Relaxed crystal structures

Cs2TeO4 (Pnma), relaxed in r2SCAN+rVV10:
{"group": "Pnma", "cell": {"a": 8.469, "b": 6.542, "c": 11.584}, "sites": [["Cs", "4c", 0.0079, 0.25, 0.2101], ["Cs", "4c", 0.3349, 0.25, 0.9121], ["Te", "4c", 0.2777, 0.25, 0.5778], ["O", "4c", 0.1987, 0.25, 0.4311], ["O", "4c", 0.4926, 0.25, 0.5791], ["O", "8d", 0.2023, 0.0231, 0.6507]]}

BaSb2O6 (P-31m), relaxed in r2SCAN+rVV10:
{"group": "P-31m", "cell": {"a": 5.312, "c": 5.759}, "sites": [["Ba", "1a", 0, 0, 0], ["Sb", "2d", "1/3", "2/3", 0.5], ["O", "6k", 0.3851, 0, 0.3055]]}

BaTe2O6 (Cmcm), relaxed in r2SCAN+rVV10:
{"group": "Cmcm", "cell": {"a": 5.724, "b": 12.415, "c": 7.337}, "sites": [["Ba", "4c", 0, 0.2825, 0.25], ["Te", "4a", 0, 0, 0], ["Te", "4c", 0.5, 0.1124, 0.25], ["O", "16h", 0.2279, 0.1128, 0.0525], ["O", "4c", 0, 0.9447, 0.25], ["O", "4c", 0.5, 0.9701, 0.25]]}

BaTe2O6 (Cmcm), relaxed in r2SCAN+rVV10:
{"group": "Cmcm", "cell": {"a": 5.579, "b": 12.714, "c": 7.346}, "sites": [["Ba", "4c", 0, 0.281, 0.25], ["Te", "4a", 0, 0, 0], ["Te", "4c", 0.5, 0.0857, 0.25], ["O", "16h", 0.2367, 0.1063, 0.0446], ["O", "4c", 0, 0.9525, 0.25], ["O", "4c", 0.5, 0.2294, 0.25]]}

NaNi2TeO6 (Ama2), relaxed in r2SCAN+rVV10:
{"group": "Ama2", "cell": {"a": 11.219, "b": 5.166, "c": 8.746}, "sites": [["Na", "4b", 0.25, 0.6199, 0.995], ["Te", "4a", 0, 0, 0.0026], ["Ni", "4a", 0, 0, 0.3362], ["Ni", "4a", 0, 0, 0.6739], ["O", "8c", 0.0881, 0.3298, 0.9967], ["O", "8c", 0.0887, 0.8473, 0.1722], ["O", "8c", 0.0971, 0.8426, 0.8496]]}

NaNi2TeO6 (C2), relaxed in r2SCAN+rVV10:
{"group": "C2", "cell": {"a": 5.173, "b": 8.77, "c": 5.875, "beta": 109.06}, "sites": [["Na", "2b", 0, 0.19, 0.5], ["Te", "2a", 0, 0.0073, 0], ["Ni", "2a", 0, 0.6727, 0], ["Ni", "2a", 0, 0.338, 0], ["O", "4c", 0.7403, 0.0149, 0.1788], ["O", "4c", 0.2174, 0.835, 0.1758], ["O", "4c", 0.2233, 0.1621, 0.1978]]}

NaNi2TeO6 (C2), relaxed in r2SCAN:
{"group": "C2", "cell": {"a": 5.19, "b": 8.789, "c": 5.97, "beta": 108.78}, "sites": [["Na", "2b", 0, 0.19, 0.5], ["Te", "2a", 0, 0.0075, 0], ["Ni", "2a", 0, 0.673, 0], ["Ni", "2a", 0, 0.3381, 0], ["O", "4c", 0.7393, 0.0152, 0.1752], ["O", "4c", 0.2161, 0.835, 0.1725], ["O", "4c", 0.2211, 0.162, 0.1946]]}

KNi2TeO6 (Ama2), relaxed in r2SCAN+rVV10:
{"group": "Ama2", "cell": {"a": 12.684, "b": 5.191, "c": 8.743}, "sites": [["K", "4b", 0.25, 0.6212, 0], ["Te", "4a", 0, 0, 0.0168], ["Ni", "4a", 0, 0, 0.3454], ["Ni", "4a", 0, 0, 0.6821], ["O", "8c", 0.0774, 0.3274, 1.022], ["O", "8c", 0.0861, 0.8447, 0.1705], ["O", "8c", 0.0782, 0.8491, 0.8454]]}

NaNi2TeO6 (P1), relaxed in r2SCAN+rVV10:
{"group": "P1", "cell": {"a": 5.372, "b": 5.498, "c": 5.373, "alpha": 56.86, "beta": 57.14, "gamma": 57.93}, "sites": [["Te", "1a", 0, 0, 0], ["Na", "1a", 0.2661, 0.2806, 0.2761], ["Ni", "1a", 0.4904, 0.4929, 0.5044], ["Ni", "1a", 0.7963, 0.803, 0.8035], ["O", "1a", 0.1865, 0.8492, 0.6464], ["O", "1a", 0.6499, 0.2047, 0.8572], ["O", "1a", 0.8446, 0.6505, 0.1891], ["O", "1a", 0.7419, 0.0696, 0.3949], ["O", "1a", 0.1008, 0.3683, 0.746], ["O", "1a", 0.3857, 0.7361, 0.0841]]}

NaNi2TeO6 (R3), relaxed in r2SCAN+rVV10:
{"group": "R3", "cell": {"a": 5.096, "c": 14.131}, "sites": [["Te", "3a", 0, 0, 0.158], ["Na", "3a", 0, 0, 0.3669], ["Ni", "3a", 0, 0, 0.6425], ["Ni", "3a", 0, 0, 0.8387], ["O", "9b", 0.3141, 0.0014, 0.2386], ["O", "9b", 0.6815, 0.9427, 0.7523]]}

NaNi2TeO6 (P1), relaxed in r2SCAN+rVV10:
{"group": "P1", "cell": {"a": 5.646, "b": 5.526, "c": 5.562, "alpha": 54.62, "beta": 53.09, "gamma": 55.11}, "sites": [["Te", "1a", 0.84, 0.84, 0.84], ["Na", "1a", 0.3569, 0.3574, 0.3601], ["Ni", "1a", 0.1508, 0.1649, 0.1512], ["Ni", "1a", 0.6442, 0.6474, 0.6384], ["O", "1a", 0.5778, 0.9209, 0.2296], ["O", "1a", 0.2282, 0.5652, 0.9144], ["O", "1a", 0.9261, 0.2361, 0.5509], ["O", "1a", 0.7996, 0.4467, -0.0041], ["O", "1a", 0.4454, 0.0224, 0.7984], ["O", "1a", 0.0277, 0.8123, 0.4226]]}
